Relaxed structures from a DFT study of interstitial Cu at the intrinsic stacking fault on (111) in InAs (F-43m)

They can include metastable forms, forms that only their symmetry keeps from distorting, and reference structures, such as a clean host or a free molecule. Many lattices were held, and may come from another functional. Learned potentials proposed many of the starting structures, and made any amorphous part.

A periodic cell with the fault and a point defect at one site (96 As, 1 Cu and 96 In atoms, charge +1), relaxed in r2SCAN:
193
Lattice="13.0058 -7.5089 0 0 15.0178 0 0 0 28.3332" pbc="T T T"
Cu 2.851 1.649 1.481
As 6.498 -3.743 2.638
As 10.832 -3.749 2.645
As 0.002 0.001 2.646
As 4.318 0.004 2.643
As 8.694 0.022 2.631
As 2.162 3.739 2.644
As 6.534 3.773 2.643
As 10.852 3.758 2.642
As 0.007 7.501 2.638
As 4.365 7.519 2.631
As 8.679 7.52 2.643
As 2.169 11.256 2.645
In 8.667 -4.998 3.539
In 10.846 -1.252 3.541
In 6.563 -1.249 3.535
In 8.693 2.515 3.545
In 2.199 6.31 3.536
In 6.524 6.272 3.545
In 10.835 6.257 3.541
In 0.004 10.006 3.539
In 4.338 10.019 3.54
In 12.978 -5.01 3.552
In 4.414 2.549 3.619
In 2.15 13.745 3.552
As 8.672 -4.999 6.188
As 13.003 -5.003 6.197
As 6.497 -1.241 6.182
As 10.838 -1.245 6.188
As 4.335 2.504 6.239
As 8.679 2.51 6.193
As 2.172 6.25 6.182
As 6.512 6.264 6.193
As 10.843 6.261 6.19
As 0.005 10.012 6.188
As 4.339 10.011 6.188
As 2.168 13.764 6.197
In 10.834 -6.255 7.08
In 8.67 -2.497 7.072
In 13.002 -2.498 7.077
In 2.153 1.244 7.085
In 6.522 1.254 7.087
In 10.845 1.256 7.08
In 4.346 5.024 7.087
In 8.678 5.012 7.082
In 13.004 5.004 7.08
In 2.171 8.76 7.072
In 6.509 8.767 7.08
In 4.337 12.512 7.077
As 10.842 -6.253 9.727
As 4.342 -2.499 9.725
As 8.674 -2.496 9.722
As 2.172 1.255 9.731
As 6.51 1.255 9.733
As 10.843 1.256 9.728
As 0.006 5.012 9.725
As 4.341 5.013 9.733
As 8.677 5.011 9.73
As 2.174 8.762 9.722
As 6.508 8.765 9.728
As 0.005 12.518 9.728
In 6.51 -3.75 10.616
In 10.842 -3.748 10.611
In 0.003 0.003 10.617
In 4.341 0.003 10.616
In 8.679 0.004 10.619
In 2.172 3.76 10.616
In 6.51 3.76 10.618
In 10.844 3.758 10.618
In 0.006 7.515 10.616
In 4.342 7.516 10.619
In 8.676 7.514 10.618
In 2.174 11.266 10.611
As 6.51 -3.749 13.275
As 10.845 -3.75 13.271
As 0.006 0.004 13.275
As 4.341 0.004 13.274
As 8.677 0.003 13.277
As 2.174 3.758 13.274
As 6.509 3.759 13.276
As 10.845 3.759 13.276
As 0.008 7.513 13.275
As 4.342 7.514 13.277
As 8.677 7.514 13.276
As 2.175 11.267 13.271
In 10.845 -6.252 14.159
In 4.341 -2.499 14.159
In 8.678 -2.5 14.161
In 2.174 1.255 14.16
In 6.509 1.255 14.16
In 10.845 1.255 14.16
In 0.006 5.01 14.159
In 4.341 5.01 14.16
In 8.677 5.01 14.161
In 2.174 8.766 14.161
In 6.509 8.765 14.16
In 0.007 12.518 14.159
As 10.846 -6.254 16.821
As 4.342 -2.499 16.821
As 8.68 -2.501 16.822
As 2.175 1.255 16.821
As 6.509 1.255 16.821
As 10.845 1.255 16.82
As 0.007 5.01 16.821
As 4.341 5.009 16.821
As 8.677 5.009 16.821
As 2.174 8.767 16.822
As 6.51 8.764 16.821
As 0.008 12.519 16.821
In 6.511 -3.751 17.698
In 10.848 -3.752 17.702
In 0.008 0.004 17.7
In 4.342 0.003 17.7
In 8.678 0.003 17.696
In 2.174 3.758 17.7
In 6.51 3.758 17.698
In 10.846 3.759 17.697
In 0.008 7.513 17.698
In 4.342 7.513 17.696
In 8.678 7.513 17.697
In 2.175 11.27 17.702
As 6.514 -3.751 20.354
As 10.852 -3.752 20.359
As 0.008 0.003 20.358
As 4.344 0.003 20.358
As 8.68 0.004 20.352
As 2.176 3.758 20.358
As 6.514 3.759 20.354
As 10.849 3.759 20.352
As 0.009 7.515 20.353
As 4.344 7.512 20.352
As 8.681 7.514 20.352
As 2.178 11.272 20.359
In 8.682 -5.002 21.23
In 2.176 -1.243 21.239
In 6.514 -1.249 21.229
In 10.848 -1.246 21.229
In 0.013 2.504 21.239
In 4.346 2.508 21.227
In 8.683 2.507 21.228
In 2.177 6.263 21.229
In 6.514 6.264 21.228
In 10.846 6.26 21.232
In 0.011 10.018 21.23
In 4.346 10.015 21.229
As 8.682 -5.002 23.888
As 6.514 -1.252 23.888
As 2.174 -1.247 23.906
As 10.843 -1.244 23.887
As 0.008 2.504 23.906
As 4.367 2.52 23.893
As 8.686 2.509 23.886
As 2.174 6.265 23.888
As 6.517 6.266 23.886
As 10.841 6.259 23.891
As 0.01 10.019 23.888
As 4.345 10.01 23.886
In 2.201 1.27 24.731
In 4.348 -2.506 24.757
In 8.682 -2.502 24.769
In 6.529 1.249 24.761
In 10.851 1.257 24.768
In 0.005 5.017 24.757
In 4.347 5.027 24.761
In 8.675 5.007 24.774
In 2.175 8.768 24.769
In 6.516 8.767 24.768
In 10.841 8.757 24.774
In -0.001 12.518 24.774
As 8.676 -2.5 27.427
As 12.966 -2.483 27.418
As 6.537 1.261 27.42
As 10.851 1.261 27.426
As 4.361 5.029 27.42
As 8.67 5.005 27.433
As 13.003 5.002 27.431
As 2.174 8.763 27.427
As 6.518 8.766 27.426
As 10.833 8.759 27.431
As 4.333 12.468 27.417
As 2.165 1.249 27.458
In 6.521 -3.757 28.317
In 10.825 -3.765 28.328
In 4.417 -0.064 28.253
In 8.697 -0.001 28.309
In 6.507 3.756 28.322
In 10.835 3.757 28.322
In 2.155 3.857 28.253
In 0.007 7.525 28.317
In 4.348 7.532 28.309
In 8.671 7.504 28.322
In 12.979 7.494 28.323
In 2.152 11.257 28.328

A periodic cell with the fault and a point defect at one site (96 As, 1 Cu and 96 In atoms, charge +1), relaxed in r2SCAN:
193
Lattice="13.0058 -7.5089 0 0 15.0178 0 0 0 28.3332" pbc="T T T"
As 10.835 -3.753 2.639
As 4.335 -0.006 2.649
As 8.674 -0.001 2.639
As 13.003 0.003 2.638
As 2.161 3.759 2.649
As 10.84 3.756 2.638
As 4.335 7.514 2.638
As 8.672 7.511 2.638
As 13.002 7.508 2.638
As 2.166 11.262 2.639
As 6.503 11.262 2.638
As 6.506 3.757 2.65
In 8.67 -5.005 3.519
In 12.998 -5.009 3.513
In 6.511 -1.255 3.513
In 10.841 -1.252 3.519
In 4.333 2.503 3.49
In 8.678 2.5 3.513
In 2.167 6.268 3.513
In 6.503 6.267 3.513
In 10.835 6.257 3.519
In 0 10.013 3.52
In 4.335 10.016 3.519
In 2.16 13.763 3.513
As 8.67 -5.006 6.178
As 12.989 -4.995 6.174
As 6.505 -1.271 6.173
As 10.837 -1.251 6.178
As 4.339 2.506 6.213
As 8.691 2.514 6.173
As 2.151 6.269 6.173
As 6.522 6.27 6.173
As 10.84 6.259 6.178
As -0.001 10.012 6.178
As 4.334 10.011 6.178
As 2.168 13.747 6.174
In 2.121 1.225 7.028
In 6.553 1.226 7.027
In 4.338 5.063 7.027
In 8.678 -2.508 7.065
In 13.002 -2.498 7.065
In 10.847 1.247 7.065
In 8.677 5.01 7.066
In 12.999 5.002 7.063
In 2.166 8.77 7.065
In 6.503 8.77 7.065
In 10.831 8.757 7.063
In 4.337 12.509 7.064
Cu 4.284 2.473 8.802
As 10.841 -6.245 9.717
As 8.656 -2.504 9.719
As 12.989 -2.494 9.716
As 2.193 1.266 9.717
As 6.464 1.275 9.709
As 10.829 1.26 9.719
As 4.336 4.96 9.709
As 8.689 5.016 9.717
As 2.16 8.749 9.719
As 6.506 8.747 9.719
As 0.013 12.51 9.717
As 4.336 12.495 9.716
In 10.829 -3.745 10.625
In 8.678 -0.008 10.622
In 12.993 0.004 10.624
In 10.847 3.76 10.624
In 4.332 7.519 10.622
In 8.68 7.514 10.624
In 12.98 7.493 10.626
In 6.5 11.25 10.625
In 2.172 11.251 10.625
In 4.334 -0.054 10.663
In 2.12 3.78 10.663
In 6.551 3.782 10.661
As 10.837 -3.753 13.28
As 0.004 0.001 13.279
As 4.336 -0.003 13.305
As 8.666 0.002 13.276
As 13.004 0 13.279
As 2.167 3.755 13.305
As 6.505 3.755 13.305
As 10.84 3.755 13.279
As 4.336 7.503 13.276
As 8.673 7.509 13.279
As 2.169 11.26 13.28
As 6.503 11.26 13.28
In 10.837 -6.256 14.172
In 8.668 -2.505 14.171
In 12.996 -2.498 14.18
In 2.164 1.249 14.183
In 6.508 1.249 14.184
In 10.838 1.253 14.171
In 4.336 5.01 14.184
In 8.68 5.011 14.18
In 2.165 8.757 14.171
In 6.505 8.758 14.171
In 0.002 12.511 14.172
In 4.335 12.502 14.18
As 10.841 -6.258 16.828
As 4.337 -2.505 16.834
As 8.672 -2.502 16.828
As 2.167 1.25 16.836
As 6.505 1.251 16.837
As 10.838 1.251 16.828
As 0 5.006 16.834
As 4.336 5.006 16.838
As 8.673 5.006 16.834
As 2.17 8.759 16.828
As 6.504 8.759 16.828
As 0.002 12.515 16.828
In 6.506 -3.756 17.713
In 10.838 -3.755 17.714
In 4.336 -0.002 17.716
In 8.674 -0.001 17.717
In 2.168 3.754 17.717
In 6.506 3.755 17.717
In 10.841 3.753 17.714
In 0.001 7.51 17.713
In 4.337 7.511 17.717
In 8.672 7.51 17.714
In 2.168 11.262 17.714
In -0.001 15.016 17.717
As 6.504 -3.755 20.364
As 10.838 -3.755 20.365
As 4.335 -0.001 20.367
As 8.671 -0.001 20.368
As 2.167 3.754 20.367
As 6.503 3.754 20.368
As 10.839 3.753 20.365
As 0 7.509 20.364
As 4.335 7.51 20.368
As 8.67 7.509 20.365
As 2.167 11.263 20.365
As -0.001 15.017 20.368
In 8.671 -5.006 21.247
In 2.168 -1.252 21.247
In 6.503 -1.252 21.247
In 10.84 -1.253 21.247
In 0 2.503 21.247
In 4.335 2.503 21.248
In 8.671 2.503 21.247
In 2.167 6.258 21.247
In 6.503 6.258 21.247
In 10.837 6.256 21.247
In 0 10.012 21.247
In 4.336 10.014 21.248
As 8.67 -5.006 23.9
As 2.166 -1.251 23.901
As 6.502 -1.251 23.901
As 10.84 -1.253 23.902
As -0.001 2.503 23.901
As 4.334 2.503 23.902
As 8.669 2.503 23.902
As 2.167 6.257 23.901
As 6.502 6.257 23.902
As 10.836 6.256 23.901
As -0.001 10.012 23.9
As 4.334 10.015 23.902
In 10.837 -6.258 24.779
In 4.335 -2.501 24.783
In 8.671 -2.503 24.779
In 2.167 1.252 24.781
In 6.502 1.252 24.781
In 10.838 1.251 24.779
In 0.001 5.005 24.783
In 4.335 5.006 24.781
In 8.669 5.005 24.783
In 2.168 8.761 24.779
In 6.502 8.761 24.779
In -0.001 12.515 24.779
As 10.837 -6.257 27.435
As 4.335 -2.5 27.441
As 8.67 -2.502 27.435
As 2.166 1.252 27.439
As 6.503 1.252 27.439
As 10.838 1.252 27.435
As 0.001 5.006 27.441
As 4.335 5.008 27.439
As 8.668 5.006 27.441
As 2.167 8.762 27.435
As 6.502 8.762 27.435
As -0.001 12.516 27.435
In 13.004 -7.509 28.313
In 6.503 -3.753 28.313
In 10.837 -3.754 28.314
In 4.335 0.004 28.316
In 8.672 0 28.313
In 2.17 3.755 28.316
In 6.5 3.754 28.318
In 10.839 3.755 28.313
In 0 7.511 28.313
In 4.335 7.512 28.313
In 8.67 7.511 28.313
In 2.167 11.265 28.314

A periodic cell with the fault and a point defect at one site (96 As, 1 Cu and 96 In atoms, charge +1), relaxed in r2SCAN:
193
Lattice="13.0058 -7.5089 0 0 15.0178 0 0 0 28.3332" pbc="T T T"
As 10.828 -3.75 2.639
As 4.33 0.001 2.643
As 8.662 0.004 2.639
As 13 0.001 2.637
As 2.163 3.756 2.643
As 6.495 3.757 2.645
As 10.83 3.754 2.642
As 4.33 7.514 2.641
As 8.665 7.511 2.637
As 13.001 7.509 2.643
As 2.16 11.266 2.645
As 6.494 11.266 2.639
In 12.996 -5.002 3.506
In 6.498 -1.25 3.518
In 2.163 -1.249 3.522
In 10.83 -1.246 3.513
In 4.33 2.503 3.522
In 8.662 2.504 3.522
In 12.998 2.503 3.516
In 2.162 6.261 3.514
In 6.497 6.262 3.516
In 10.831 6.258 3.514
In 4.329 10.017 3.522
In 8.66 10.014 3.513
As 12.962 -4.982 6.169
As 6.498 -1.249 6.177
As 10.819 -1.238 6.17
As 4.329 2.508 6.188
As 8.653 2.507 6.181
As 12.993 2.502 6.174
As 2.16 6.269 6.173
As 6.497 6.268 6.174
As 10.824 6.257 6.173
As 4.323 10.024 6.181
As 8.648 10.021 6.17
As 2.159 13.768 6.188
In 12.99 -2.475 7.041
In 2.126 1.275 6.982
In 4.329 5.019 7.042
In 12.991 5.004 7.041
In 10.805 8.759 7.041
In 4.336 -2.494 7.067
In 8.664 -2.5 7.061
In 6.495 1.246 7.066
In 10.823 1.26 7.059
In 8.657 5.008 7.057
In 2.159 8.771 7.057
In 6.487 8.768 7.06
As 4.343 -2.495 9.724
As 8.675 -2.505 9.717
As 12.979 -2.472 9.698
As 6.501 1.242 9.724
As 2.168 1.252 9.695
As 10.827 1.252 9.716
As 4.389 5.033 9.704
As 8.669 5.01 9.713
As 2.163 8.76 9.713
As 6.496 8.77 9.716
As 10.798 8.769 9.698
As 0.004 12.455 9.704
In 2.189 3.869 10.513
In 12.917 7.433 10.512
In 6.51 -3.751 10.615
In 10.838 -3.754 10.613
In 4.339 -0.001 10.626
In 8.672 -0.008 10.614
In 12.998 0.023 10.614
In 6.526 3.736 10.615
In 10.818 3.745 10.614
In 4.333 7.532 10.614
In 8.647 7.506 10.614
In 2.196 11.254 10.614
Cu 1.382 1.699 11.97
As 10.829 -3.749 13.271
As 4.37 -0.02 13.299
As 8.694 -0.003 13.275
As 0.024 0.05 13.267
As 2.135 3.707 13.265
As 6.529 3.733 13.272
As 10.852 3.764 13.273
As 0.01 7.498 13.274
As 4.333 7.491 13.273
As 8.684 7.505 13.274
As 6.517 11.243 13.275
As 2.199 11.251 13.272
In 4.361 4.978 14.136
In 0.036 12.504 14.136
In 10.833 -6.238 14.176
In 8.666 -2.501 14.175
In 12.987 -2.51 14.176
In 6.537 1.237 14.183
In 10.857 1.254 14.171
In 8.683 5.009 14.176
In 2.17 8.747 14.175
In 6.509 8.741 14.171
In 4.364 12.492 14.183
In 2.279 1.187 14.395
As 10.832 -6.253 16.832
As 8.671 -2.502 16.831
As 13 -2.499 16.831
As 6.51 1.252 16.838
As 10.84 1.253 16.828
As 4.331 5.002 16.8
As 8.668 5.007 16.83
As 2.167 8.763 16.83
As 6.502 8.759 16.828
As 0.002 12.521 16.8
As 4.339 12.509 16.838
As 2.171 1.25 16.983
In 6.509 -3.759 17.721
In 10.835 -3.752 17.725
In 8.678 -0.001 17.721
In 2.167 3.801 17.743
In 6.498 3.758 17.714
In 10.84 3.757 17.705
In 0 7.515 17.718
In 4.335 7.507 17.705
In 8.665 7.508 17.719
In 12.966 7.487 17.743
In 2.164 11.267 17.713
In 4.378 -0.023 17.758
As 10.835 -3.754 20.372
As 4.342 -0.005 20.398
As 8.672 -0.001 20.37
As 2.167 3.762 20.386
As 6.5 3.758 20.363
As 10.839 3.757 20.357
As -0.001 7.509 20.368
As 4.333 7.505 20.357
As 8.669 7.508 20.369
As 12.998 7.504 20.386
As 2.163 11.262 20.363
As 6.503 11.261 20.37
In 8.671 2.506 21.243
In 4.333 10.009 21.243
In 13.001 -5.004 21.255
In 6.513 -1.258 21.265
In 10.839 -1.25 21.255
In 4.339 2.507 21.258
In 13.002 2.504 21.25
In 2.167 6.267 21.261
In 6.5 6.26 21.25
In 10.829 6.252 21.262
In 8.669 10.01 21.255
In 2.165 13.76 21.258
As 13.003 -5.007 23.906
As 6.503 -1.253 23.914
As 10.836 -1.252 23.906
As 4.333 2.504 23.908
As 8.668 2.504 23.897
As 13.002 2.504 23.902
As 2.165 6.261 23.911
As 6.499 6.258 23.902
As 10.832 6.255 23.911
As 4.331 10.011 23.897
As 8.668 10.011 23.906
As 2.164 13.765 23.908
In 8.671 -2.505 24.79
In 13.004 -2.503 24.786
In 2.165 1.251 24.786
In 6.502 1.253 24.785
In 10.834 1.253 24.782
In 4.333 5.008 24.788
In 8.664 5.004 24.787
In 13.002 5.005 24.788
In 2.165 8.765 24.787
In 6.498 8.761 24.782
In 10.835 8.76 24.786
In 4.332 12.513 24.785
As 8.666 -2.502 27.442
As 13.002 -2.503 27.44
As 2.163 1.252 27.441
As 6.497 1.254 27.439
As 10.832 1.253 27.436
As 4.33 5.009 27.442
As 8.662 5.005 27.441
As 12.999 5.006 27.442
As 2.162 8.765 27.441
As 6.497 8.762 27.436
As 10.834 8.761 27.44
As 4.329 12.516 27.439
In 10.833 -3.753 28.317
In 4.331 0.001 28.318
In 8.665 0.003 28.317
In 13 0.002 28.315
In 2.164 3.756 28.319
In 6.496 3.755 28.322
In 10.831 3.755 28.318
In 4.33 7.513 28.318
In 8.665 7.51 28.314
In 13.001 7.509 28.319
In 2.162 11.267 28.322
In 6.497 11.265 28.316

A periodic cell with the fault and a point defect at one site (96 As, 1 Cu and 96 In atoms, charge +1), relaxed in r2SCAN:
193
Lattice="13.0058 -7.5089 0 0 15.0178 0 0 0 28.3332" pbc="T T T"
As 10.841 -3.756 2.647
As 0.004 0 2.646
As 4.34 -0.003 2.644
As 8.677 -0.004 2.65
As 2.171 3.753 2.646
As 6.508 3.752 2.644
As 10.841 3.755 2.643
As 0.003 7.507 2.647
As 4.338 7.506 2.646
As 8.672 7.507 2.645
As 2.17 11.263 2.645
As 6.504 11.261 2.643
In 8.673 -5.007 3.522
In 2.172 -1.253 3.523
In 6.508 -1.255 3.523
In 10.844 -1.255 3.531
In 0.004 2.502 3.525
In 4.339 2.501 3.521
In 8.676 2.501 3.523
In 2.17 6.255 3.525
In 6.506 6.255 3.523
In 10.842 6.257 3.522
In 0.002 10.011 3.522
In 4.338 10.009 3.522
As 8.674 -5.006 6.179
As 6.51 -1.257 6.179
As 10.847 -1.257 6.189
As 0.005 2.501 6.184
As 4.341 2.5 6.179
As 8.679 2.499 6.179
As 2.172 6.254 6.184
As 6.512 6.256 6.179
As 10.845 6.257 6.178
As 0.002 10.009 6.178
As 4.339 10.006 6.178
As 2.174 13.759 6.179
In 2.174 1.244 7.049
In 4.345 5.005 7.049
In 10.84 -6.258 7.056
In 8.677 -2.506 7.063
In 6.511 1.247 7.05
In 10.845 1.248 7.062
In 0.009 5.001 7.067
In 8.681 5.003 7.053
In 2.169 8.759 7.056
In 6.508 8.759 7.056
In 0.004 12.512 7.055
In 4.343 12.508 7.053
As 10.836 -6.256 9.713
As 8.68 -2.506 9.72
As 2.177 1.223 9.713
As 6.515 1.245 9.707
As 10.845 1.245 9.72
As 0.01 5 9.733
As 4.365 5.012 9.713
As 8.687 5.005 9.709
As 2.165 8.761 9.714
As 6.511 8.759 9.712
As 0.005 12.508 9.712
As 4.344 12.5 9.709
In 2.2 3.736 10.524
In 6.513 -3.759 10.603
In 10.843 -3.759 10.61
In 4.357 -0.018 10.584
In 8.679 -0.005 10.604
In 6.53 3.745 10.584
In 10.847 3.748 10.602
In 0.006 7.508 10.61
In 4.337 7.52 10.585
In 8.674 7.504 10.599
In 12.997 7.502 10.584
In 2.173 11.263 10.599
As 4.36 -0.031 13.249
As 6.54 3.747 13.25
As 2.157 3.757 13.246
As 6.512 -3.756 13.267
As 10.836 -3.743 13.275
As 8.663 0.003 13.269
As 12.994 -0.006 13.275
As 10.842 3.745 13.267
As 8.669 7.505 13.264
As 12.947 7.483 13.254
As 4.326 7.569 13.255
As 2.169 11.265 13.264
In 2.142 1.135 14.06
In 4.418 5.079 14.06
In 10.81 -6.237 14.166
In 8.666 -2.495 14.165
In 12.996 -2.499 14.179
In 10.827 1.249 14.165
In 6.499 1.252 14.164
In 8.692 5.01 14.166
In 2.134 8.771 14.166
In 6.519 8.768 14.165
In -0.001 12.493 14.164
In 4.341 12.491 14.166
Cu 2.947 3.296 15.513
As 10.811 -6.24 16.822
As 4.326 -2.495 16.825
As 8.649 -2.504 16.826
As 6.515 1.244 16.821
As 2.199 1.295 16.815
As 10.827 1.269 16.826
As 4.309 4.952 16.813
As 8.658 5.009 16.825
As 6.487 8.749 16.823
As 2.139 8.773 16.822
As 0.001 12.531 16.823
As 12.968 -2.482 16.852
In 12.979 -7.483 17.681
In 10.804 -3.746 17.732
In 4.357 0.006 17.718
In 8.678 -0.005 17.721
In 12.981 0.025 17.731
In 6.507 3.732 17.717
In 10.833 3.771 17.716
In 4.298 7.515 17.681
In 8.656 7.505 17.721
In 2.164 11.276 17.721
In 6.485 11.258 17.717
In 2.055 3.817 17.936
As 0.013 0.004 20.339
As 4.337 7.493 20.338
As 10.829 -3.753 20.379
As 4.339 -0.01 20.366
As 8.671 -0.002 20.369
As 12.999 0.005 20.379
As 6.512 3.754 20.366
As 10.84 3.758 20.366
As 8.672 7.509 20.368
As 2.167 11.26 20.368
As 6.5 11.258 20.366
As 2.17 3.751 20.517
In 10.847 6.262 21.242
In 4.335 10 21.242
In 12.967 -5.029 21.286
In 6.509 -1.259 21.256
In 10.834 -1.25 21.267
In 4.381 2.475 21.278
In 8.679 2.501 21.256
In 13.004 2.509 21.261
In 2.167 6.3 21.286
In 6.505 6.257 21.253
In 8.663 10.009 21.261
In 2.169 13.763 21.253
As 13 -5.012 23.929
As 6.504 -1.253 23.906
As 10.837 -1.251 23.914
As 4.342 2.499 23.923
As 8.672 2.502 23.906
As 2.169 6.264 23.928
As 6.503 6.258 23.902
As 10.842 6.261 23.896
As 0 10.013 23.91
As 4.334 10.005 23.895
As 8.669 10.01 23.91
As 2.167 13.765 23.902
In 8.67 -2.505 24.795
In 13.003 -2.502 24.796
In 2.17 1.245 24.795
In 6.511 1.246 24.8
In 10.839 1.253 24.794
In 4.342 5.006 24.795
In 8.675 5.007 24.781
In 2.168 8.769 24.802
In 6.501 8.76 24.79
In 10.831 8.755 24.802
In -0.001 12.517 24.79
In 4.336 12.51 24.781
As 8.671 -2.505 27.446
As 2.17 1.249 27.446
As 10.84 1.251 27.446
As 0.002 5.005 27.447
As 4.338 5.004 27.446
As 8.672 5.006 27.435
As 6.502 8.758 27.442
As 0.001 12.516 27.442
As 4.336 12.513 27.435
As 6.509 1.248 27.45
As 2.169 8.762 27.451
As 10.837 8.758 27.451
In 10.839 -3.755 28.327
In 0.002 -0.001 28.326
In 4.339 -0.004 28.323
In 8.676 -0.003 28.33
In 2.17 3.753 28.325
In 6.508 3.753 28.323
In 10.839 3.756 28.323
In 0.001 7.508 28.327
In 4.337 7.507 28.326
In 8.669 7.506 28.325
In 2.17 11.266 28.325
In 6.502 11.262 28.323

A periodic cell with the fault and a point defect at one site (96 As, 1 Cu and 96 In atoms, charge +1), relaxed in r2SCAN:
193
Lattice="13.0058 -7.5089 0 0 15.0178 0 0 0 28.3332" pbc="T T T"
As 10.821 -3.751 2.633
As 8.666 -0.002 2.64
As 12.99 0.007 2.633
As 2.135 3.769 2.64
As 10.824 3.756 2.636
As 4.328 7.515 2.635
As 8.664 7.514 2.634
As 12.993 7.506 2.636
As 2.156 11.26 2.634
As 6.491 11.269 2.637
As 4.327 0.002 2.654
As 6.493 3.753 2.653
In 12.979 -5.01 3.507
In 6.503 -1.25 3.522
In 10.833 -1.252 3.523
In 4.301 2.519 3.48
In 8.666 2.497 3.521
In 12.992 2.507 3.516
In 2.155 6.277 3.506
In 6.497 6.266 3.503
In 10.825 6.255 3.516
In 4.327 10.018 3.516
In 8.657 10.016 3.516
In 2.154 13.762 3.505
As 8.663 -4.997 6.174
As 12.976 -4.999 6.166
As 6.51 -1.256 6.179
As 10.845 -1.255 6.182
As 4.341 2.502 6.205
As 8.678 2.499 6.179
As 12.994 2.507 6.173
As 2.146 6.282 6.166
As 6.55 6.278 6.164
As 10.837 6.259 6.175
As 4.333 10.013 6.175
As 2.174 13.719 6.166
In 2.09 1.187 6.999
In 4.355 5.111 6.997
In 4.356 -2.511 7.075
In 8.679 -2.501 7.07
In 6.531 1.236 7.072
In 10.841 1.245 7.07
In 0.004 5.004 7.07
In 8.689 4.992 7.075
In 12.993 5.002 7.065
In 2.159 8.783 7.057
In 6.502 8.776 7.065
In 10.816 8.757 7.057
Cu 3.639 2.914 8.559
As 10.823 -6.238 9.711
As 8.664 -2.5 9.723
As 12.982 -2.486 9.723
As 2.191 1.255 9.723
As 6.507 1.253 9.728
As 10.835 1.261 9.723
As 4.346 4.991 9.723
As 8.683 5.01 9.724
As 2.145 8.77 9.711
As 6.505 8.752 9.718
As 0.012 12.522 9.718
As 4.341 12.508 9.724
In 10.823 -3.743 10.628
In 4.36 -0.022 10.638
In 8.679 -0.001 10.627
In 12.992 0.013 10.629
In 6.536 3.751 10.637
In 10.848 3.761 10.623
In 8.672 7.506 10.625
In 12.954 7.508 10.619
In 4.313 7.561 10.619
In 2.174 11.269 10.626
In 6.506 11.257 10.623
In 2.095 3.799 10.708
As 6.511 -3.755 13.279
As 10.843 -3.754 13.282
As 0.01 0.004 13.272
As 4.35 -0.004 13.289
As 8.68 0 13.282
As 2.176 3.755 13.333
As 6.517 3.752 13.288
As 10.847 3.755 13.279
As 0.006 7.512 13.282
As 4.342 7.506 13.273
As 8.68 7.509 13.28
As 2.177 11.263 13.28
In 10.845 -6.256 14.173
In 8.676 -2.502 14.175
In 12.996 -2.493 14.186
In 2.179 1.235 14.179
In 6.516 1.248 14.18
In 10.844 1.254 14.175
In 4.359 5.011 14.179
In 8.685 5.008 14.175
In 2.173 8.76 14.173
In 6.512 8.761 14.168
In 0.008 12.513 14.168
In 4.344 12.508 14.176
As 10.845 -6.258 16.829
As 4.342 -2.503 16.831
As 8.677 -2.503 16.83
As 2.173 1.249 16.833
As 6.51 1.252 16.834
As 10.844 1.253 16.83
As 0.004 5.008 16.838
As 4.344 5.009 16.833
As 8.678 5.007 16.83
As 2.175 8.761 16.829
As 6.509 8.761 16.825
As 0.006 12.517 16.826
In 6.51 -3.754 17.713
In 10.842 -3.756 17.716
In 0.004 -0.001 17.716
In 4.342 -0.001 17.715
In 8.678 0 17.715
In 2.175 3.755 17.712
In 6.511 3.755 17.715
In 10.845 3.756 17.713
In 0.006 7.513 17.715
In 4.343 7.513 17.716
In 8.676 7.51 17.712
In 2.173 11.265 17.712
As 6.503 -3.755 20.364
As 10.838 -3.756 20.366
As 4.335 -0.001 20.366
As 8.671 -0.001 20.366
As 2.169 3.753 20.363
As 6.503 3.754 20.365
As 10.838 3.754 20.364
As 0.001 7.509 20.366
As 4.336 7.511 20.366
As 8.669 7.509 20.363
As 13.004 7.508 20.366
As 2.166 11.263 20.363
In 8.669 -5.007 21.246
In 2.167 -1.252 21.246
In 6.503 -1.252 21.246
In 10.839 -1.252 21.245
In 0.001 2.503 21.245
In 4.336 2.502 21.246
In 8.67 2.503 21.245
In 2.168 6.257 21.245
In 6.503 6.257 21.246
In 10.836 6.257 21.246
In -0.001 10.012 21.246
In 4.334 10.014 21.246
As 13 -5.007 23.899
As 6.495 -1.252 23.9
As 10.831 -1.253 23.899
As 4.328 2.502 23.901
As 8.662 2.502 23.9
As 12.998 2.502 23.899
As 2.161 6.256 23.899
As 6.495 6.257 23.9
As 10.829 6.256 23.901
As 4.328 10.014 23.9
As 8.663 10.011 23.899
As 2.16 13.765 23.9
In 8.663 -2.503 24.777
In 12.999 -2.504 24.777
In 2.161 1.25 24.779
In 6.496 1.25 24.78
In 10.83 1.25 24.776
In 4.329 5.005 24.779
In 8.661 5.004 24.782
In 12.997 5.005 24.778
In 2.161 8.76 24.775
In 6.495 8.761 24.778
In 10.831 8.76 24.776
In 4.328 12.517 24.782
As 8.66 -2.505 27.433
As 12.995 -2.504 27.434
As 2.158 1.249 27.438
As 6.495 1.248 27.439
As 10.827 1.251 27.433
As 4.327 5.003 27.438
As 8.656 5.003 27.44
As 12.994 5.003 27.434
As 2.159 8.757 27.432
As 6.493 8.761 27.434
As 10.829 8.758 27.432
As 4.324 12.517 27.44
In 10.827 -3.757 28.309
In 4.327 0.003 28.32
In 8.664 -0.003 28.314
In 12.995 0 28.308
In 6.491 3.749 28.32
In 2.157 3.753 28.308
In 10.827 3.753 28.311
In 4.327 7.508 28.309
In 8.661 7.509 28.309
In 12.995 7.506 28.31
In 2.157 11.26 28.309
In 6.493 11.264 28.312
